Relaxed structures from a DFT study of interstitial H in amorphous In-Ga-Zn oxide (In:Ga:Zn = 1:2:1)

They can include metastable forms and reference structures, such as a clean host or a free molecule. Learned potentials proposed many of the starting structures, and made any amorphous part.

A periodic cell (Ga36HIn18O99Zn18, charge +1), relaxed in r2SCAN:
172
Lattice="12.9681 0 0 0 12.9681 0 0 0 12.9681" pbc="T T T"
Zn 3.95 0.491 0.024
In 8.504 12.8 0.02
O 12.884 1.482 0.15
Ga 11.403 8.383 0.101
Ga 5.794 10.728 0.083
Ga 1.19 6.306 0.211
O 2.642 7.574 0.235
O 11.644 10.24 0.341
O 12.746 4.93 0.401
O 2.206 12.799 0.398
O 5.185 5.283 0.524
Zn 2.762 3.496 0.636
O 6.825 9.255 0.64
Ga 8.609 9.791 0.729
O 4.155 2.22 0.818
O 9.68 8.233 0.767
O 12.941 7.689 0.86
In 11.013 1.452 1.016
O 7.176 11.771 1.109
O 4.683 11.882 1.078
O 7.619 3.623 1.207
Ga 9.176 6.49 1.204
O 2.253 5.214 1.29
O 1.787 10.182 1.339
Ga 1.142 0.95 1.423
Zn 3.763 6.457 1.4
O 9.079 1.096 1.609
Ga 6.517 5.027 1.76
O 7.462 6.58 1.763
Ga 0.085 4.088 2.008
O 1.387 2.659 2.131
Ga 0.787 8.864 2.062
Ga 11.246 10.942 2.061
Zn 6.352 8.151 2.209
O 9.418 10.62 2.249
O 11.65 12.694 2.203
O 11.525 3.027 2.311
O 10.435 5.853 2.324
Ga 6.027 12.563 2.346
Ga 7.964 2.249 2.444
In 2.9 11.61 2.415
O 6.4 1.392 2.627
Zn 4.537 1.992 2.677
O 4.584 7.567 2.744
O 12.247 9.637 2.941
O 1.191 12.779 2.86
O 4.246 0.092 3.323
O 1.721 7.892 3.303
O 6.236 4.782 3.544
O 0.552 4.737 3.708
O 8.848 3.064 3.838
O 3.688 3.267 3.819
O 7.312 8.735 3.794
Ga 12.617 0.068 3.923
Ga 3.435 8.457 3.858
O 3.563 10.324 3.946
O 6.63 11.68 3.868
Ga 10.709 2.862 3.964
Ga 10.663 6.12 4.076
In 8.351 10.578 4.115
In 1.718 3.02 4.263
Zn 0.7 6.615 4.296
O 11.22 1.218 4.535
Ga 4.86 4.304 4.696
O 11.845 7.39 4.717
Ga 11.691 9.468 4.709
O 11.065 4.429 4.929
O 11.975 11.573 4.931
O 0.932 1.236 4.993
In 7.788 4.341 5.11
O 9.103 6.39 5.068
O 9.881 9.428 5.089
In 5.064 12.289 5.065
Ga 7.636 7.621 5.157
O 6.061 3.214 5.602
O 3.294 8.281 5.719
Zn 2.989 10.184 5.935
Zn 10.553 12.809 5.872
O 4.118 5.34 6.031
O 6.924 6.139 6.072
O 1.643 11.523 6.103
O 8.793 11.52 6.142
Ga 1.953 0.383 6.211
O 1.553 3.614 6.321
In 12.622 4.509 6.344
O 0.835 6.356 6.282
O 12.668 9.428 6.298
O 3.745 0.342 6.469
O 6.151 0.389 6.648
O 7.586 8.785 6.623
O 9.376 1.219 6.705
Zn 2.746 6.708 6.659
O 4.854 10.739 6.655
Ga 12.94 11.186 6.816
Ga 9.177 9.741 6.866
O 8.827 4.114 6.971
In 12.294 7.585 7.124
Ga 5.493 5.836 7.202
In 9.286 6.222 7.245
In 5.519 2.396 7.378
Ga 9.982 2.71 7.448
Zn 5.833 9.203 7.382
O 11.839 2.837 7.452
O 11.588 12.213 7.492
O 10.188 8.14 7.611
In 8.006 12.946 7.586
O 11.373 5.679 7.656
Ga 4.94 12.271 7.761
O 1.212 0.707 7.905
Ga 2.463 3.925 7.866
O 5.184 7.428 8.023
O 5.924 4.437 8.255
O 3.704 2.634 8.37
O 2.706 5.681 8.407
Ga 0.076 2.008 8.588
O 9.162 10.343 8.67
O 0.922 10.962 8.665
O 7.007 1.945 8.809
O 6.519 12.069 8.884
Zn 10.532 11.776 8.956
O 12.692 8.208 9.146
O 3.751 11.988 9.145
Ga 1.946 12.428 9.116
O 1.235 3.356 9.209
In 7.674 3.964 9.197
O 9.684 3.068 9.296
Zn 10.692 4.793 9.338
O 8.901 5.763 9.312
O 5.902 9.499 9.477
O 9.119 12.967 9.594
In 10.333 8.644 9.709
Ga 5.395 7.765 9.837
Ga 0.268 9.849 9.946
O 12.205 1.51 10.174
Ga 2.926 5.965 10.215
In 7.735 10.367 10.263
O 11.411 10.433 10.256
Zn 4.736 10.874 10.349
In 6.734 0.603 10.39
In 3.139 2.481 10.397
O 2.012 0.612 10.543
Zn 12.703 6.768 10.485
O 3.636 7.656 10.456
O 8.513 8.466 10.637
In 10.105 1.536 10.692
O 11.919 4.943 10.713
O 3.989 4.579 10.856
O 6.293 6.615 10.92
Zn 0.581 4.034 11.117
Zn 8.289 6.626 11.09
O 1.365 6.013 11.24
O 4.872 1.384 11.304
O 7.039 4.009 11.272
O 1.462 9.632 11.319
O 11.292 7.718 11.394
O 6.417 11.618 11.444
Ga 0.429 0.82 11.483
O 12.948 11.993 11.608
Ga 5.558 5.1 11.682
O 7.984 1.502 11.801
H 5.209 2.051 11.936
O 1.851 2.92 11.944
Ga 2.991 8.734 11.88
Ga 11.171 11.37 11.896
O 4.33 9.987 12.013
O 9.119 10.825 12.175
O 10.5 0.111 12.272
O 10.142 2.961 12.373
Ga 8.329 3.437 12.484
Zn 11.021 4.767 12.482
O 9.161 5.521 12.537
Zn 1.258 11.101 12.718

A periodic cell (Ga36HIn18O99Zn18, charge +1), relaxed in HSE06:
172
Lattice="12.9681 0 0 0 12.9681 0 0 0 12.9681" pbc="T T T"
Zn 3.958 0.49 0.046
In 8.511 12.803 0.024
O 12.881 1.471 0.139
Ga 11.397 8.393 0.112
Ga 5.796 10.729 0.081
Ga 1.193 6.31 0.219
O 2.641 7.582 0.217
O 12.74 4.944 0.417
O 11.623 10.248 0.361
O 2.209 12.806 0.389
O 5.206 5.296 0.498
Zn 2.764 3.492 0.63
O 6.829 9.273 0.67
Ga 8.612 9.8 0.746
O 4.166 2.219 0.827
O 9.679 8.242 0.785
O 12.94 7.702 0.858
In 11.019 1.444 1.014
O 7.169 11.792 1.094
O 4.684 11.87 1.087
O 7.614 3.607 1.193
Ga 9.164 6.5 1.217
O 2.268 5.219 1.274
Ga 1.146 0.952 1.41
Zn 3.776 6.465 1.369
O 1.768 10.197 1.355
O 9.081 1.122 1.586
Ga 6.517 5.014 1.746
O 7.456 6.568 1.795
Ga 0.082 4.077 2.003
O 1.381 2.656 2.124
Ga 0.775 8.875 2.068
Ga 11.235 10.948 2.081
Zn 6.353 8.15 2.235
O 11.637 12.7 2.215
O 11.515 3.026 2.299
O 9.409 10.628 2.271
Ga 7.96 2.253 2.449
O 10.393 5.863 2.362
In 2.896 11.607 2.428
Ga 6.03 12.552 2.351
O 6.413 1.375 2.65
Zn 4.548 1.986 2.686
O 4.576 7.56 2.74
O 1.187 12.782 2.842
O 12.234 9.642 2.954
O 4.26 0.071 3.331
O 1.699 7.883 3.294
O 6.214 4.681 3.505
O 0.558 4.724 3.695
O 8.846 3.074 3.841
Ga 3.414 8.438 3.845
O 7.325 8.739 3.816
Ga 12.625 0.079 3.923
O 3.682 3.23 3.854
O 3.53 10.295 3.92
O 6.643 11.686 3.877
Ga 10.709 2.874 3.956
Ga 10.639 6.117 4.104
In 8.348 10.572 4.132
In 1.713 3.025 4.263
Zn 0.68 6.603 4.287
O 11.242 1.245 4.541
Ga 4.854 4.289 4.701
O 11.83 7.385 4.712
Ga 11.676 9.412 4.708
O 11.079 4.433 4.932
O 11.991 11.596 4.938
O 0.967 1.23 4.975
In 7.765 4.329 5.114
O 9.104 6.397 5.14
O 9.879 9.441 5.109
In 5.119 12.359 5.08
Ga 7.626 7.61 5.168
O 6.054 3.213 5.622
O 3.286 8.272 5.704
O 6.801 6.12 5.907
Zn 3.022 10.195 5.903
Zn 10.568 12.83 5.879
O 4.082 5.293 6.049
O 1.651 11.516 6.117
Ga 1.96 0.37 6.206
O 8.765 11.502 6.163
O 1.53 3.62 6.324
O 0.818 6.361 6.278
O 12.655 9.422 6.289
In 12.617 4.512 6.356
O 3.75 0.328 6.47
O 4.884 10.761 6.633
O 6.152 0.424 6.673
O 9.363 1.215 6.711
Zn 2.736 6.703 6.65
O 7.603 8.735 6.656
Ga 12.927 11.187 6.774
Ga 9.171 9.73 6.882
O 8.839 4.132 6.958
Ga 5.486 5.839 7.163
In 12.33 7.6 7.16
In 9.365 6.216 7.266
In 5.535 2.43 7.409
Ga 9.969 2.709 7.442
Zn 5.842 9.211 7.374
O 11.826 2.847 7.465
O 11.584 12.197 7.487
O 10.22 8.146 7.641
In 8.002 12.939 7.587
O 11.412 5.686 7.679
Ga 4.927 12.278 7.758
O 1.214 0.712 7.892
Ga 2.459 3.932 7.857
O 5.197 7.423 8.001
O 5.969 4.469 8.229
O 3.714 2.66 8.373
O 2.684 5.683 8.412
Ga 0.077 2.005 8.581
O 9.151 10.336 8.686
O 0.907 10.972 8.667
O 6.996 1.973 8.84
O 6.501 12.093 8.883
Zn 10.53 11.769 8.954
O 3.74 11.975 9.136
Ga 1.939 12.426 9.099
O 1.235 3.349 9.201
In 7.686 3.98 9.204
O 12.72 8.216 9.16
O 9.677 3.062 9.289
Zn 10.708 4.765 9.35
O 8.922 5.758 9.303
O 5.916 9.489 9.467
O 9.123 0.012 9.575
In 10.34 8.661 9.725
Ga 5.4 7.754 9.812
Ga 0.273 9.864 9.95
O 12.197 1.499 10.161
Ga 2.928 5.964 10.213
In 7.735 10.347 10.274
O 11.411 10.441 10.265
Zn 4.749 10.867 10.334
In 6.724 0.604 10.386
In 3.127 2.472 10.384
O 3.65 7.649 10.447
O 1.988 0.617 10.52
Zn 12.706 6.778 10.505
In 10.105 1.53 10.679
O 11.922 4.952 10.727
O 8.53 8.471 10.65
O 4.001 4.584 10.837
O 6.303 6.61 10.892
Zn 0.596 4.048 11.106
Zn 8.299 6.626 11.092
O 1.373 6.017 11.245
O 4.86 1.378 11.293
O 7.059 4.02 11.267
O 1.484 9.647 11.307
O 11.304 7.753 11.397
O 6.43 11.602 11.432
Ga 0.413 0.803 11.471
O 12.941 11.984 11.619
Ga 5.567 5.103 11.662
O 7.968 1.48 11.8
H 5.181 2.04 11.932
O 1.866 2.929 11.93
Ga 3.002 8.735 11.864
Ga 11.168 11.369 11.91
O 4.34 9.985 12.004
O 9.119 10.832 12.195
O 10.495 0.114 12.264
O 10.125 2.955 12.345
Ga 8.311 3.381 12.478
Zn 11.011 4.764 12.488
O 9.174 5.552 12.555
Zn 1.28 11.104 12.713

A periodic cell (Ga36HIn18O99Zn18, charge +1), relaxed in r2SCAN:
172
Lattice="12.9681 0 0 0 12.9681 0 0 0 12.9681" pbc="T T T"
Zn 3.168 3.744 0.041
In 8.541 12.771 0.049
O 0.047 1.506 0.13
Ga 11.458 8.354 0.106
Ga 5.83 10.692 0.116
Ga 1.205 6.242 0.235
O 2.652 7.543 0.274
O 11.671 10.204 0.344
O 2.25 12.708 0.289
O 12.663 5.014 0.455
O 5.277 5.21 0.574
O 6.882 9.206 0.66
Ga 8.663 9.748 0.751
O 0.019 7.667 0.879
O 9.766 8.195 0.863
In 11.146 1.376 1.036
O 3.414 2.014 0.999
O 7.207 11.735 1.137
O 4.707 11.875 1.077
Ga 1.572 1.29 1.225
O 7.734 3.639 1.226
O 2.391 5.107 1.169
Ga 9.326 6.428 1.255
Zn 3.809 6.446 1.421
O 1.747 10.213 1.385
O 9.138 1.086 1.613
H 1.692 3.76 1.814
Ga 6.62 5.015 1.819
O 7.637 6.527 1.929
O 1.116 3.005 2.146
Ga 0.823 8.842 2.078
Ga 11.285 10.886 2.067
Ga 12.37 4.494 2.185
Zn 6.436 8.115 2.233
O 11.728 12.622 2.203
O 6.29 1.464 2.323
O 9.453 10.602 2.263
Ga 6.018 12.582 2.315
Ga 7.948 2.196 2.413
O 11.293 3.015 2.352
O 10.674 5.781 2.4
In 2.871 11.698 2.368
O 1.339 0.18 2.74
Zn 4.404 1.964 2.68
O 4.644 7.554 2.742
O 12.254 9.566 2.956
O 4.294 0.088 3.35
O 1.773 7.861 3.303
O 6.204 4.76 3.573
Ga 12.726 0.105 3.835
O 3.588 3.303 3.794
O 0.346 4.902 3.765
Ga 3.482 8.475 3.835
O 7.291 8.786 3.842
O 8.724 2.953 3.908
O 3.557 10.34 3.887
O 6.731 11.835 3.872
Ga 10.576 2.757 4.042
In 8.377 10.621 4.123
In 1.582 3.112 4.229
Ga 10.685 6.084 4.208
Zn 0.715 6.733 4.409
O 11.243 1.152 4.504
Ga 4.794 4.279 4.701
Ga 11.716 9.522 4.73
O 11.824 7.387 4.825
O 12.112 11.584 4.883
O 0.938 1.277 5.01
O 10.975 4.342 4.991
In 7.722 4.311 5.145
O 9.075 6.385 5.055
O 9.906 9.464 5.095
In 5.142 12.335 5.089
Ga 7.62 7.629 5.169
O 5.989 3.179 5.604
O 3.346 8.29 5.705
Zn 3.056 10.204 5.888
Zn 10.592 12.807 5.859
O 4.112 5.339 6.053
O 6.923 6.138 6.104
O 1.726 11.548 6.1
Ga 2.019 0.417 6.178
O 8.816 11.533 6.167
O 1.556 3.693 6.27
O 12.704 9.438 6.3
In 12.603 4.523 6.364
O 0.863 6.39 6.368
O 3.808 0.379 6.48
O 4.922 10.744 6.629
O 6.212 0.374 6.699
O 9.378 1.231 6.673
Zn 2.78 6.737 6.7
O 7.611 8.758 6.658
Ga 0.034 11.204 6.769
Ga 9.187 9.753 6.874
O 8.783 4.117 6.996
In 12.281 7.608 7.148
Ga 5.484 5.817 7.233
In 9.236 6.244 7.257
In 5.534 2.359 7.402
Ga 9.975 2.717 7.432
O 11.83 2.809 7.409
Zn 5.846 9.187 7.398
O 11.629 12.207 7.451
O 11.336 5.683 7.626
O 10.187 8.142 7.621
In 8.065 12.961 7.668
Ga 2.458 3.933 7.844
Ga 5.002 12.237 7.788
O 1.232 0.672 7.861
O 5.186 7.417 8.047
O 3.699 2.639 8.336
O 5.926 4.422 8.288
Ga 0.057 1.943 8.531
O 2.791 5.646 8.473
O 0.916 10.905 8.634
O 9.176 10.341 8.676
O 7.016 1.931 8.859
Zn 10.611 11.736 8.935
O 6.55 12.082 8.951
O 1.174 3.339 9.081
O 3.753 11.909 9.108
Ga 1.951 12.357 9.051
In 7.7 3.952 9.2
O 12.703 8.189 9.163
O 9.702 3.061 9.285
Zn 10.694 4.791 9.303
O 8.913 5.775 9.328
O 5.903 9.499 9.481
O 9.229 12.94 9.569
In 10.331 8.626 9.723
Ga 5.411 7.767 9.862
Ga 0.277 9.835 9.961
O 12.213 1.484 10.144
In 7.738 10.393 10.248
In 3.2 2.244 10.317
Ga 2.974 5.918 10.288
O 11.414 10.393 10.254
Zn 4.737 10.875 10.394
O 1.945 0.518 10.48
In 6.575 0.654 10.487
Zn 12.745 6.765 10.501
O 3.667 7.616 10.506
O 11.966 4.93 10.641
In 10.128 1.509 10.68
O 8.519 8.486 10.67
Zn 0.614 3.972 10.925
O 6.34 6.625 10.939
O 4.006 4.575 11.114
Zn 8.345 6.636 11.127
O 4.756 1.225 11.264
O 7.145 4.031 11.287
O 1.383 5.968 11.267
O 1.477 9.599 11.33
O 11.304 7.685 11.405
Ga 0.401 0.744 11.467
O 6.439 11.58 11.484
O 12.919 11.931 11.575
Ga 5.677 5.1 11.714
O 8.009 1.455 11.806
O 1.905 2.914 11.771
Ga 3.002 8.709 11.914
Ga 11.154 11.329 11.904
O 4.364 9.937 12.043
O 9.166 10.803 12.208
O 10.542 0.101 12.296
O 10.178 2.942 12.335
Zn 11.043 4.743 12.354
Ga 8.351 3.299 12.49
O 9.25 5.571 12.57
Zn 1.261 11.096 12.713
Zn 3.991 0.408 12.81

A periodic cell (Ga36HIn18O99Zn18, charge +1), relaxed in HSE06:
172
Lattice="12.9681 0 0 0 12.9681 0 0 0 12.9681" pbc="T T T"
Zn 3.132 3.729 0.024
O 0.057 1.495 0.13
Ga 11.461 8.374 0.115
Ga 5.837 10.688 0.108
In 8.561 12.774 0.058
Ga 1.2 6.239 0.235
O 2.65 7.535 0.25
O 2.259 12.701 0.287
O 11.669 10.222 0.363
O 12.643 5.032 0.464
O 5.315 5.254 0.579
O 6.891 9.223 0.691
Ga 8.669 9.77 0.773
O 0.019 7.677 0.88
O 9.78 8.223 0.89
In 11.162 1.38 1.04
O 3.417 2.006 0.993
O 2.385 5.1 1.15
O 7.208 11.755 1.119
O 4.717 11.863 1.079
Ga 1.576 1.261 1.235
O 7.722 3.625 1.219
Ga 9.331 6.461 1.27
Zn 3.811 6.442 1.395
O 1.744 10.208 1.386
O 9.147 1.116 1.59
H 1.666 3.718 1.81
Ga 6.639 5.019 1.826
O 7.656 6.524 1.973
Ga 0.814 8.849 2.086
Ga 11.28 10.901 2.084
O 1.131 2.957 2.161
Ga 12.323 4.542 2.19
O 11.714 12.64 2.218
O 11.288 3.03 2.34
Zn 6.433 8.114 2.254
O 9.449 10.62 2.29
Ga 6.026 12.572 2.317
O 6.304 1.452 2.355
Ga 7.953 2.2 2.421
O 10.669 5.8 2.428
In 2.88 11.676 2.366
O 1.338 0.131 2.732
Zn 4.4 1.95 2.68
O 4.635 7.544 2.738
O 12.251 9.582 2.968
O 1.757 7.857 3.302
O 4.307 0.067 3.351
O 6.208 4.708 3.565
O 0.359 4.903 3.73
Ga 12.737 0.106 3.84
O 3.589 3.283 3.813
Ga 3.467 8.455 3.828
O 8.736 2.965 3.91
O 7.302 8.783 3.86
O 3.532 10.313 3.863
O 6.738 11.831 3.876
Ga 10.59 2.771 4.035
In 8.371 10.612 4.141
In 1.582 3.129 4.226
Ga 10.685 6.093 4.236
Zn 0.704 6.722 4.41
O 11.267 1.178 4.51
Ga 4.795 4.268 4.703
Ga 11.708 9.514 4.736
O 11.824 7.398 4.832
O 12.114 11.595 4.887
O 0.976 1.278 4.983
O 11.01 4.352 4.986
O 9.095 6.402 5.105
O 9.905 9.476 5.113
In 5.181 12.387 5.096
In 7.709 4.291 5.156
Ga 7.63 7.622 5.18
O 5.981 3.179 5.627
O 3.335 8.284 5.695
Zn 3.075 10.213 5.856
Zn 10.608 12.827 5.863
O 4.107 5.328 6.05
O 6.893 6.123 6.042
O 1.723 11.542 6.11
Ga 2.022 0.405 6.167
O 8.794 11.52 6.179
O 1.543 3.707 6.264
O 12.683 9.442 6.307
In 12.6 4.519 6.394
O 0.848 6.391 6.375
O 3.807 0.359 6.476
O 4.939 10.761 6.604
O 6.206 0.403 6.72
O 9.362 1.224 6.674
Zn 2.774 6.731 6.698
O 7.616 8.739 6.671
Ga 0.029 11.204 6.762
Ga 9.18 9.745 6.885
O 8.796 4.123 6.978
Ga 5.49 5.815 7.208
In 12.288 7.616 7.159
In 9.27 6.235 7.271
In 5.543 2.386 7.432
Ga 9.957 2.709 7.43
O 11.81 2.802 7.411
Zn 5.841 9.187 7.381
O 11.633 12.209 7.449
O 11.348 5.686 7.637
O 10.193 8.139 7.646
In 8.059 12.949 7.661
O 1.235 0.672 7.849
Ga 2.447 3.928 7.844
Ga 4.989 12.238 7.778
O 5.191 7.407 8.029
O 3.7 2.649 8.348
O 5.954 4.434 8.272
Ga 0.045 1.927 8.519
O 2.787 5.631 8.482
O 0.906 10.907 8.635
O 9.173 10.345 8.682
O 6.995 1.949 8.889
Zn 10.611 11.743 8.934
O 6.543 12.086 8.939
O 1.139 3.341 9.045
Ga 1.948 12.349 9.032
O 3.748 11.898 9.097
In 7.696 3.957 9.223
O 12.708 8.194 9.164
O 9.686 3.056 9.276
Zn 10.689 4.775 9.307
O 8.908 5.763 9.319
O 5.902 9.484 9.464
O 9.233 12.963 9.547
In 10.341 8.65 9.73
Ga 5.407 7.753 9.84
Ga 0.277 9.837 9.961
O 12.208 1.473 10.136
In 7.724 10.369 10.231
In 3.202 2.2 10.307
Ga 2.977 5.913 10.294
O 11.417 10.41 10.258
Zn 4.74 10.858 10.381
O 1.929 0.509 10.458
In 6.571 0.633 10.477
Zn 12.737 6.773 10.512
O 3.67 7.612 10.495
O 11.954 4.94 10.646
In 10.131 1.51 10.669
O 8.536 8.501 10.667
Zn 0.618 3.985 10.882
O 6.344 6.626 10.92
O 4.016 4.595 11.135
Zn 8.349 6.649 11.126
O 4.751 1.187 11.243
O 7.149 4.04 11.301
O 1.38 5.965 11.262
O 1.491 9.606 11.315
O 11.322 7.735 11.406
Ga 0.397 0.74 11.462
O 6.451 11.549 11.464
O 12.916 11.932 11.588
O 1.909 2.91 11.719
Ga 5.684 5.118 11.726
O 7.98 1.421 11.81
Ga 3.007 8.705 11.902
Ga 11.156 11.336 11.917
O 4.37 9.93 12.037
O 9.183 10.817 12.237
O 10.545 0.117 12.291
O 10.139 2.948 12.299
Zn 11.02 4.745 12.353
Ga 8.312 3.232 12.49
O 9.273 5.637 12.586
Zn 1.271 11.092 12.711
Zn 4.001 0.406 12.824

A periodic cell (Ga36HIn18O99Zn18, charge +1), relaxed in r2SCAN:
172
Lattice="12.9681 0 0 0 12.9681 0 0 0 12.9681" pbc="T T T"
In 8.518 12.802 0.043
Ga 1.174 6.34 0.126
Ga 11.431 8.406 0.098
Ga 5.835 10.679 0.116
O 0.052 1.383 0.204
O 2.654 7.574 0.239
O 2.208 12.512 0.338
O 11.709 10.253 0.352
O 12.822 4.957 0.488
O 5.387 5.427 0.539
Zn 2.184 3.263 0.676
O 2.643 5.127 0.712
O 6.874 9.203 0.666
O 12.962 7.676 0.848
O 9.738 8.263 0.828
Ga 8.64 9.816 0.776
In 11.111 1.387 1.06
O 4.729 11.828 1.107
O 3.253 1.73 1.166
O 7.697 3.65 1.229
O 7.24 11.707 1.152
Ga 9.307 6.503 1.275
Zn 3.981 6.64 1.282
Ga 1.429 0.916 1.414
O 1.783 10.082 1.374
O 9.106 1.095 1.625
Ga 6.646 5.067 1.825
O 7.645 6.579 2.003
Ga 0.798 8.793 2.119
Ga 11.302 10.912 2.088
O 1.016 2.741 2.223
Ga 12.677 4.195 2.164
O 11.715 12.657 2.246
O 6.282 1.44 2.334
O 11.221 3.08 2.304
Zn 6.461 8.159 2.277
O 9.476 10.622 2.289
Ga 6.041 12.552 2.337
Ga 7.925 2.216 2.424
O 10.633 5.883 2.368
In 2.938 11.527 2.384
Zn 4.397 1.884 2.721
O 4.672 7.555 2.781
O 1.311 12.792 2.885
O 12.264 9.58 2.978
O 1.776 7.771 3.289
O 4.31 0.007 3.385
O 6.222 4.732 3.563
O 3.617 3.312 3.738
O 0.494 4.852 3.716
Ga 12.7 0.065 3.92
O 8.731 2.963 3.915
Ga 3.462 8.403 3.878
O 7.308 8.821 3.875
O 3.579 10.251 3.923
O 6.77 11.851 3.902
Ga 10.592 2.794 4.03
In 1.638 3.07 4.236
Ga 10.696 6.101 4.154
In 8.41 10.641 4.151
Zn 0.698 6.671 4.412
O 11.246 1.187 4.529
Ga 4.805 4.277 4.683
O 11.841 7.393 4.823
Ga 11.718 9.527 4.758
O 12.042 11.57 4.936
O 0.958 1.244 5.007
O 11.051 4.373 4.958
O 9.11 6.393 5.079
O 9.908 9.454 5.12
In 5.186 12.359 5.129
In 7.714 4.305 5.154
Ga 7.66 7.635 5.173
O 5.97 3.169 5.617
O 3.3 8.271 5.738
Zn 3.054 10.198 5.902
Zn 10.58 12.827 5.895
O 4.123 5.364 6.007
O 6.928 6.142 6.078
O 1.72 11.543 6.119
Ga 2.02 0.406 6.207
O 8.818 11.536 6.196
O 1.583 3.651 6.284
O 12.71 9.444 6.33
In 12.617 4.486 6.41
O 0.838 6.348 6.371
O 3.811 0.42 6.517
O 4.913 10.771 6.647
O 6.213 0.394 6.733
O 9.355 1.228 6.7
Zn 2.754 6.703 6.693
O 7.615 8.757 6.671
Ga 0.04 11.204 6.828
Ga 9.184 9.752 6.89
O 8.787 4.116 6.993
In 12.272 7.594 7.136
Ga 5.483 5.841 7.201
In 9.258 6.232 7.259
In 5.488 2.381 7.431
O 11.81 2.771 7.399
Zn 5.854 9.209 7.388
Ga 9.96 2.715 7.452
O 11.65 12.247 7.486
O 10.185 8.141 7.628
O 11.345 5.666 7.669
In 8.053 12.962 7.705
Ga 4.984 12.266 7.815
O 1.242 0.7 7.893
Ga 2.441 3.898 7.881
O 5.189 7.438 8.025
O 5.916 4.445 8.263
O 2.781 5.644 8.43
O 3.687 2.656 8.467
Ga 0.038 1.944 8.55
O 9.172 10.36 8.684
O 0.935 10.963 8.672
O 6.973 1.96 8.892
Zn 10.606 11.761 8.944
O 6.528 12.114 8.99
O 1.071 3.42 9.053
O 12.683 8.229 9.138
O 3.751 11.927 9.139
Ga 1.966 12.427 9.117
In 7.677 3.974 9.204
O 9.688 3.076 9.3
O 8.893 5.786 9.33
Zn 10.664 4.811 9.358
O 5.92 9.523 9.473
O 9.224 12.953 9.593
In 10.316 8.647 9.717
Ga 5.428 7.788 9.836
Ga 0.253 9.871 9.954
O 12.212 1.508 10.179
Ga 2.97 5.974 10.22
In 7.747 10.415 10.267
O 11.394 10.414 10.258
Zn 4.765 10.893 10.39
O 1.995 0.606 10.533
In 6.548 0.693 10.525
In 3.276 2.4 10.514
Zn 12.701 6.807 10.458
O 3.669 7.663 10.469
In 10.119 1.535 10.702
O 11.905 4.996 10.722
O 8.511 8.504 10.673
Zn 0.555 4.026 10.871
O 6.345 6.634 10.894
O 3.989 4.646 11.054
Zn 8.342 6.655 11.139
O 1.365 6.04 11.195
O 7.131 4.048 11.293
O 1.416 9.55 11.335
O 4.757 1.235 11.389
O 11.296 7.733 11.402
Ga 0.424 0.767 11.483
O 6.45 11.597 11.511
O 12.927 11.941 11.541
Ga 5.661 5.126 11.692
O 8.018 1.494 11.808
O 1.766 2.95 11.796
Ga 2.993 8.75 11.869
Ga 11.152 11.368 11.901
O 4.365 9.951 12.03
O 9.172 10.836 12.215
O 10.534 0.128 12.313
O 10.189 2.974 12.363
Ga 8.363 3.364 12.503
Zn 11.068 4.772 12.484
O 9.241 5.592 12.598
Zn 1.155 10.986 12.747
Zn 3.902 0.327 12.841
H 3.148 5.044 12.838
